Relaxed structures: F-43m TiPtGe(100) on P42/nmc ZrO2(001)

4 cells of TiPtGe(100) on 5 of ZrO2(001), with [011] along [120]; the film is strained by −4.2% and −4.2% in the plane and +5.2% along its normal. The learned potential PET-MAD placed the film on the substrate, for up to three pairs of terminations. DFT then relaxed up to 6 Å on each side of the interface, with the rest of the substrate held and the rest of the film rigid, and the same atoms of each slab alone.

The interface (32 Ge, 70 O, 32 Pt, 32 Ti and 35 Zr atoms), relaxed in r2SCAN+rVV10:
201
Lattice="3.5958 7.1917 0 -7.1917 3.5958 0 0 0 57.6" pbc="T T F"
O -5.412 3.603 7.241
O -1.817 3.603 7.241
O 1.779 3.603 7.241
O -1.817 7.199 7.241
O 1.779 7.199 7.241
Zr -1.815 1.804 8.188
Zr -5.41 5.4 8.188
Zr -1.815 5.4 8.188
Zr 1.781 5.4 8.188
Zr -1.815 8.995 8.188
O -3.612 1.808 9.126
O -0.016 1.808 9.126
O -3.612 5.404 9.126
O -0.016 5.404 9.126
O -3.612 9 9.126
O -5.41 3.605 9.858
O -1.815 3.605 9.858
O 1.781 3.605 9.858
O -1.815 7.201 9.858
O 1.781 7.201 9.858
Zr -3.615 3.597 10.828
Zr -0.019 3.597 10.828
Zr -3.615 7.193 10.828
Zr -0.019 7.193 10.828
Zr 3.577 7.193 10.828
O -0.006 1.799 11.833
O -3.602 5.395 11.833
O -0.006 5.395 11.833
O -3.602 8.991 11.833
O -0.006 8.991 11.833
O -5.395 3.596 12.438
O -1.799 3.596 12.438
O 1.796 3.596 12.438
O -1.8 7.192 12.438
O 1.796 7.192 12.438
Zr -1.798 1.798 13.447
Zr -5.394 5.394 13.447
Zr -1.798 5.394 13.447
Zr 1.798 5.394 13.447
Zr -1.798 8.99 13.447
O -3.596 1.798 14.489
O 0 1.798 14.489
O -3.596 5.394 14.489
O 0 5.394 14.489
O -3.596 8.99 14.489
O -5.394 3.596 15.007
O -1.798 3.596 15.007
O 1.798 3.596 15.007
O -1.798 7.192 15.007
O 1.798 7.192 15.007
Zr 0 0 16.048
Zr -3.596 3.596 16.048
Zr 0 3.596 16.048
Zr -3.596 7.192 16.048
Zr 0 7.192 16.048
O -3.596 1.798 17.089
O 0 1.798 17.089
O -3.596 5.394 17.089
O 0 5.394 17.089
O -3.596 8.99 17.089
O -5.394 3.596 17.608
O -1.798 3.596 17.608
O 1.798 3.596 17.608
O -1.798 7.192 17.608
O 1.798 7.192 17.608
Zr -1.798 1.798 18.649
Zr -5.394 5.394 18.649
Zr -1.798 5.394 18.649
Zr 1.798 5.394 18.649
Zr -1.798 8.99 18.649
O 0.009 1.769 19.64
O -3.592 9.028 19.639
O -3.603 5.432 19.73
O -0.02 5.363 19.682
O 0.003 8.944 19.715
O -5.354 3.598 20.135
O -1.846 3.618 20.243
O 1.747 7.138 20.243
O -1.821 7.195 20.223
O 1.783 3.59 20.265
Zr -7.163 3.622 21.117
Zr -0.022 3.585 21.274
Zr -3.613 3.68 21.3
Zr -3.586 7.117 21.259
Zr -0.023 7.215 21.295
O -0.588 1.771 22.025
O -3.769 9 22.161
O -0.112 5.359 22.28
O -3.734 1.891 22.38
O -3.681 5.42 22.394
O -5.632 3.772 22.633
O -1.853 7.207 22.802
O 1.476 3.369 22.983
O -1.958 3.722 23.005
O 1.405 7.124 23.043
Zr -2.069 9.12 23.612
Zr -1.818 1.821 23.685
Zr 1.643 5.234 23.773
Zr -1.73 5.534 23.999
Zr -5.229 5.149 24.208
O -0.056 1.267 24.515
O -3.777 8.666 24.617
O -4.855 3.281 25.056
O 0.056 5.204 25.052
O -3.433 5.776 25.062
Pt -0.573 2.763 25.957
Pt -2.192 8.127 26.062
Ti -4.851 3.097 27.122
Ti 0.483 4.892 27.148
Ti -3.306 6.152 27.105
Ti -1.443 0.91 27.35
Ge -0.352 7.396 27.348
Ge -2.269 3.786 27.366
Ge -5.833 5.606 27.384
Ge -4.083 9.213 27.411
Pt -1.352 5.605 28.841
Pt -3.159 2.018 28.896
Pt -6.716 3.816 28.903
Pt -4.977 7.402 28.864
Ge -1.354 1.112 30.441
Ge -4.94 2.913 30.435
Ti -2.251 3.827 30.435
Ge 0.442 4.721 30.412
Ti -5.841 5.615 30.441
Ge -3.156 6.514 30.396
Ti -0.472 7.402 30.433
Ti -4.052 9.2 30.435
Pt -0.457 2.917 31.994
Pt -4.053 4.715 31.994
Pt 1.341 6.513 31.994
Pt -2.255 8.31 31.994
Ti -1.356 1.119 33.555
Ti -4.952 2.917 33.555
Ge -2.255 3.816 33.555
Ti 0.442 4.715 33.555
Ge -5.85 5.614 33.555
Ti -3.154 6.513 33.555
Ge -0.457 7.412 33.555
Ge -4.053 9.209 33.555
Pt -3.154 2.018 35.117
Pt -6.749 3.816 35.117
Pt -1.356 5.614 35.117
Pt -4.952 7.412 35.117
Ge -1.356 1.119 36.678
Ge -4.952 2.917 36.678
Ti -2.255 3.816 36.678
Ge 0.442 4.715 36.678
Ti -5.85 5.614 36.678
Ge -3.154 6.513 36.678
Ti -0.457 7.412 36.678
Ti -4.053 9.209 36.678
Pt -0.457 2.917 38.24
Pt -4.053 4.715 38.24
Pt 1.341 6.513 38.24
Pt -2.255 8.31 38.24
Ti -1.356 1.119 39.801
Ti -4.952 2.917 39.801
Ge -2.255 3.816 39.801
Ti 0.442 4.715 39.801
Ge -5.85 5.614 39.801
Ti -3.154 6.513 39.801
Ge -0.457 7.412 39.801
Ge -4.053 9.209 39.801
Pt -3.154 2.018 41.363
Pt -6.749 3.816 41.363
Pt -1.356 5.614 41.363
Pt -4.952 7.412 41.363
Ge -1.356 1.119 42.924
Ge -4.952 2.917 42.924
Ti -2.255 3.816 42.924
Ge 0.442 4.715 42.924
Ti -5.85 5.614 42.924
Ge -3.154 6.513 42.924
Ti -0.457 7.412 42.924
Ti -4.053 9.209 42.924
Pt -0.457 2.917 44.486
Pt -4.053 4.715 44.486
Pt 1.341 6.513 44.486
Pt -2.255 8.31 44.486
Ti -1.357 1.118 46.047
Ti -4.953 2.916 46.044
Ge -2.253 3.814 46.023
Ti 0.441 4.714 46.044
Ge -5.853 5.614 46.023
Ti -3.155 6.511 46.047
Ge -0.459 7.412 46.023
Ge -4.051 9.208 46.023
Pt -3.154 2.02 47.58
Pt -6.748 3.816 47.581
Pt -1.354 5.614 47.581
Pt -4.952 7.414 47.58
Ti -2.111 3.742 49.143
Ti -5.996 5.687 49.141
Ti -0.602 7.485 49.141
Ti -3.908 9.136 49.143
Ge -1.31 1.21 49.203
Ge -4.998 2.825 49.202
Ge 0.395 4.622 49.202
Ge -3.108 6.604 49.203
Pt -4.056 4.716 50.399
Pt 1.338 6.514 50.399

The strained slab of F-43m TiPtGe(100) alone (32 Ge, 32 Pt and 32 Ti atoms), relaxed in r2SCAN+rVV10:
96
Lattice="3.5958 7.1917 0 -7.1917 3.5958 0 0 0 38.4" pbc="T T F"
Pt -0.531 2.901 6.972
Pt -2.329 8.295 6.972
Ge -2.435 3.854 8.2
Ge -5.818 5.545 8.199
Ge -0.424 7.343 8.199
Ge -4.233 9.247 8.2
Ti -1.496 0.972 8.282
Ti -4.96 3.033 8.283
Ti 0.434 4.831 8.283
Ti -3.294 6.365 8.282
Pt -3.228 2.002 9.854
Pt -6.824 3.801 9.855
Pt -1.43 5.599 9.854
Pt -5.026 7.396 9.854
Ge -1.433 1.099 11.398
Ge -5.024 2.907 11.398
Ti -2.328 3.8 11.384
Ge 0.37 4.704 11.398
Ti -5.926 5.599 11.385
Ge -3.231 6.493 11.398
Ti -0.532 7.397 11.385
Ti -4.126 9.194 11.384
Pt -0.531 2.902 12.955
Pt -4.127 4.7 12.955
Pt 1.267 6.497 12.955
Pt -2.329 8.295 12.955
Ti -1.43 1.104 14.516
Ti -5.026 2.902 14.516
Ge -2.329 3.801 14.516
Ti 0.368 4.7 14.516
Ge -5.925 5.599 14.516
Ti -3.228 6.497 14.516
Ge -0.531 7.396 14.516
Ge -4.127 9.194 14.516
Pt -3.228 2.003 16.078
Pt -6.824 3.801 16.078
Pt -1.43 5.599 16.078
Pt -5.026 7.396 16.078
Ge -1.43 1.104 17.639
Ge -5.026 2.902 17.639
Ti -2.329 3.801 17.639
Ge 0.368 4.7 17.639
Ti -5.925 5.599 17.639
Ge -3.228 6.497 17.639
Ti -0.531 7.396 17.639
Ti -4.127 9.194 17.639
Pt -0.531 2.902 19.201
Pt -4.127 4.7 19.201
Pt 1.267 6.497 19.201
Pt -2.329 8.295 19.201
Ti -1.43 1.104 20.762
Ti -5.026 2.902 20.762
Ge -2.329 3.801 20.762
Ti 0.368 4.7 20.762
Ge -5.925 5.599 20.762
Ti -3.228 6.497 20.762
Ge -0.531 7.396 20.762
Ge -4.127 9.194 20.762
Pt -3.228 2.003 22.323
Pt -6.824 3.801 22.323
Pt -1.43 5.599 22.323
Pt -5.026 7.396 22.323
Ge -1.43 1.104 23.885
Ge -5.026 2.902 23.885
Ti -2.329 3.801 23.885
Ge 0.368 4.7 23.885
Ti -5.925 5.599 23.885
Ge -3.228 6.497 23.885
Ti -0.531 7.396 23.885
Ti -4.127 9.194 23.885
Pt -0.531 2.902 25.446
Pt -4.127 4.7 25.446
Pt 1.267 6.497 25.446
Pt -2.329 8.295 25.446
Ti -1.431 1.103 27.008
Ti -5.027 2.901 27.005
Ge -2.327 3.799 26.984
Ti 0.367 4.699 27.005
Ge -5.927 5.599 26.984
Ti -3.229 6.497 27.008
Ge -0.533 7.397 26.984
Ge -4.125 9.193 26.984
Pt -3.228 2.005 28.541
Pt -6.822 3.801 28.542
Pt -1.429 5.599 28.542
Pt -5.026 7.399 28.541
Ti -2.185 3.727 30.104
Ti -6.07 5.673 30.102
Ti -0.676 7.47 30.102
Ti -3.983 9.121 30.104
Ge -1.384 1.195 30.164
Ge -5.073 2.809 30.162
Ge 0.321 4.607 30.162
Ge -3.182 6.589 30.164
Pt -4.13 4.701 31.359
Pt 1.263 6.499 31.359
